Relaxed surfaces of LaCoGe (I41md)

Miller indices refer to the conventional cell with roughly a = 4.2 Å, c = 14.3 Å. A slab's termination, or an adsorbate's site, needn't be the most stable one. Unless it was free, the lattice is the bulk crystal's, which may come from another functional.

A (112) slab (16 Co, 16 Ge and 16 La atoms, net moment 0.5 μB), relaxed in r2SCAN with the first 16 atoms held:
48
Lattice="7.7529 0 0 0 12.0949 0 0 0 26.8269" pbc="T T F"
Ge 1.841 1.54 12.432
Ge 5.718 2.995 12.432
Ge 1.841 7.588 12.432
Ge 5.718 9.043 12.432
La 0.771 4.588 12.813
La 4.647 5.995 12.813
La 0.771 10.636 12.813
La 4.647 12.042 12.813
Co 7.384 1.441 13.413
Co 3.508 3.095 13.413
Co 7.384 7.488 13.413
Co 3.508 9.142 13.413
Ge 3.002 4.564 15.229
Ge 6.878 6.019 15.229
Ge 3.002 10.611 15.229
Ge 6.878 12.067 15.229
Ge 0.069 4.245 9.74
Ge 3.945 6.338 9.74
Ge 4.94 0.436 9.806
La 0.236 1.025 9.794
La 4.112 9.558 9.794
Ge 1.064 10.147 9.806
La 3.449 3.129 10.104
La 7.326 7.454 10.104
Co 6.134 2.501 10.155
Co 2.258 8.082 10.155
Co 5.642 4.867 10.393
Co 1.765 5.716 10.393
Co 6.411 10.584 10.462
Co 2.535 12.094 10.462
La 1.897 1.498 15.612
La 5.773 3.056 15.607
La 1.896 7.527 15.607
La 5.773 9.085 15.612
Co 0.797 4.656 16.305
Co 4.673 5.927 16.305
Co 0.792 10.73 16.323
Co 4.668 11.948 16.323
Ge 4.013 1.267 18.094
Ge 0.167 3.265 18.081
Ge 4.043 7.318 18.081
Ge 0.136 9.316 18.094
La 6.976 0.245 18.291
La 3.068 4.322 18.317
La 6.945 6.261 18.317
La 3.1 10.338 18.291
Co 5.689 2.837 18.597
Co 1.813 7.746 18.597

A (112) slab (8 Co, 8 Ge and 8 La atoms, net moment 0.9 μB), relaxed in r2SCAN with the first 12 atoms held:
24
Lattice="6.0475 0 0 0 7.7529 0 0 0 25.0114" pbc="T T F"
Ge 1.484 0.681 10.617
Ge 0.028 4.557 10.617
La 3.076 3.487 10.998
La 4.483 7.363 10.998
Co 5.976 2.347 11.598
Co 1.583 6.224 11.598
Ge 4.507 1.841 13.413
Ge 3.052 5.718 13.413
La 1.459 0.771 13.795
La 0.053 4.647 13.795
Co 2.953 3.508 14.395
Co 4.607 7.384 14.395
Ge 3.017 3.436 7.945
Ge 4.542 7.313 7.945
La 0.048 2.36 8.205
La 1.464 6.236 8.205
Co 2.939 1.195 8.764
Co 4.621 5.072 8.764
Ge 1.644 2.868 16.265
Ge 5.916 6.745 16.265
La 4.611 1.911 16.484
La 2.948 5.787 16.484
Co 1.505 0.587 16.793
Co 0.007 4.464 16.793

A (110) slab (8 Co, 8 Ge and 8 La atoms, net moment 0.7 μB), relaxed in r2SCAN with the first 12 atoms held:
24
Lattice="6.0559 0 0 -2.9713 7.1609 0 0 0 26.3285" pbc="T T F"
La 1.484 3.55 10.844
Ge 4.57 2.415 10.868
Co -1.427 4.833 10.968
Co 3.087 1.252 12.337
Ge 0.056 5.996 12.437
La 3.026 7.131 12.461
Ge 1.542 2.415 13.892
La 4.512 3.55 13.867
Co 1.601 4.833 13.991
Co 0.059 1.252 15.361
Ge 3.084 5.996 15.46
La -0.002 7.131 15.485
Ge 1.511 2.334 7.951
La 4.522 3.47 8.049
Co 1.791 4.62 8.123
Co -0.03 1.257 9.371
Ge 3.179 6.02 9.439
La 0.133 7.087 9.441
Ge 4.665 2.44 16.889
La 1.618 3.506 16.888
Co -1.515 4.838 16.958
Co 3.277 1.039 18.206
La 3.037 7.05 18.28
Ge 0.026 5.915 18.377

A (101) slab (12 Co, 12 Ge and 12 La atoms), relaxed in r2SCAN with the first 12 atoms held:
36
Lattice="7.7529 0 0 2.3209 8.2376 0 0 0 27.0039" pbc="T T F"
La 2.711 1.436 11.926
La 3.871 5.555 11.926
Ge 5.516 2.865 12.728
Ge 6.677 6.983 12.728
Co 7.726 2.125 13.381
Co 8.887 6.244 13.381
Ge 1.64 3.933 13.716
Ge 2.8 8.052 13.716
Co 3.85 3.34 14.504
Co 5.01 7.459 14.504
La 5.427 0.725 15.078
La 6.587 4.844 15.078
La 4.045 1.118 8.174
La 5.206 5.237 8.174
Ge 6.677 2.551 8.698
Ge 7.837 6.669 8.698
Co 1.145 1.843 9.285
Co 2.305 5.962 9.285
Ge 2.824 3.617 9.603
Ge 3.984 7.736 9.603
Co 5.039 2.895 10.35
Co 6.2 7.014 10.35
La 6.662 0.345 10.947
La 7.822 4.464 10.947
La 1.482 1.769 16.123
La 2.643 5.888 16.123
Ge 4.422 3.214 16.785
Ge 5.582 7.333 16.785
Co 6.584 2.439 17.721
Co 7.744 6.558 17.721
Ge 6.966 0.131 17.946
Ge 8.126 4.25 17.946
Co 2.692 3.69 18.307
Co 3.853 7.808 18.307
La 4.203 1.125 18.958
La 5.364 5.244 18.958

A (114) slab (12 Co, 12 Ge and 12 La atoms, net moment 1.3 μB), relaxed in r2SCAN with the first 14 atoms held:
36
Lattice="6.0559 0 0 -2.9713 9.3729 0 0 0 29.14" pbc="T T F"
La 0.055 6.983 12.079
Ge 1.599 0.506 12.44
Co 3.2 8.043 12.812
La 4.568 1.389 13.154
Ge 0.113 4.181 13.639
Co 1.658 2.289 14.076
La 3.083 5.032 14.39
Ge 1.655 7.928 14.75
Co 0.172 6.092 15.122
La -1.431 8.811 15.464
Ge 3.141 2.23 15.949
Co 4.686 0.338 16.386
La 0.055 3.081 16.7
Ge -1.373 5.977 17.061
Ge 1.531 4.587 7.95
Co 0.051 2.905 8.496
La -1.503 5.223 8.551
Ge 0.092 7.951 9.114
Co 1.7 6.288 9.458
La 3.133 8.987 9.72
Ge 4.575 2.42 10.205
Co 3.173 0.5 10.512
La 1.512 3.379 10.853
Ge 3.187 6.155 11.3
Co 4.643 4.282 11.809
Co 3.305 4.051 17.627
La 1.658 6.88 17.761
Ge 0.027 0.287 18.311
Co -1.502 7.733 18.758
La 3.069 1.235 18.935
Co 0.372 2.278 19.578
Ge 1.915 4.094 19.616
La -1.17 5.005 20.04
Ge -0.044 7.861 20.617
Co 1.644 6.23 20.661
La 2.939 8.27 21.138

A (110) slab (16 Co, 16 Ge and 16 La atoms, net moment 1.1 μB), relaxed in r2SCAN with the first 18 atoms held:
48
Lattice="6.0559 0 0 0.1132 14.3218 0 0 0 27.8587" pbc="T T F"
Co 3.087 1.252 12.337
Co 0.116 8.413 12.337
Ge 0.056 5.996 12.437
Ge 3.141 13.157 12.437
La 3.026 7.131 12.461
La 6.111 14.292 12.461
Ge 1.542 2.415 13.892
La 4.512 3.55 13.867
Ge 4.627 9.576 13.892
La 1.54 10.711 13.867
Co 1.601 4.833 13.991
Co 4.686 11.994 13.991
Co 0.059 1.252 15.361
Co 3.144 8.413 15.361
Ge 3.084 5.996 15.46
La 6.054 7.131 15.485
Ge 0.113 13.157 15.46
La 3.083 14.292 15.485
Ge 1.463 2.308 7.991
La 4.51 3.418 8.024
Co 1.769 4.6 8.122
Ge 3.275 5.989 9.317
Co 5.958 1.184 9.377
La 3.157 14.247 9.442
La 0.212 7.077 9.531
Ge 6.094 13.154 9.576
Co 3.022 8.288 9.73
Co 4.753 4.862 10.813
Ge 4.554 2.389 10.878
La 1.481 3.533 10.876
Ge 1.51 9.682 10.888
La 4.518 10.661 10.873
Co 1.62 12.076 10.943
Ge 4.658 2.466 16.872
La 1.572 3.514 16.865
Ge 1.639 9.516 16.896
La 4.652 10.681 16.898
Co 4.686 4.871 16.954
Co 1.466 11.973 17.092
Co 3.189 1.148 18.157
Ge 0.156 5.974 18.344
La 5.979 14.211 18.316
Co 0.246 8.322 18.404
La 3.114 7.054 18.467
Ge 2.937 13.161 18.54
Co 4.482 11.741 19.694
Ge 4.689 9.424 19.813
La 1.683 10.546 19.804
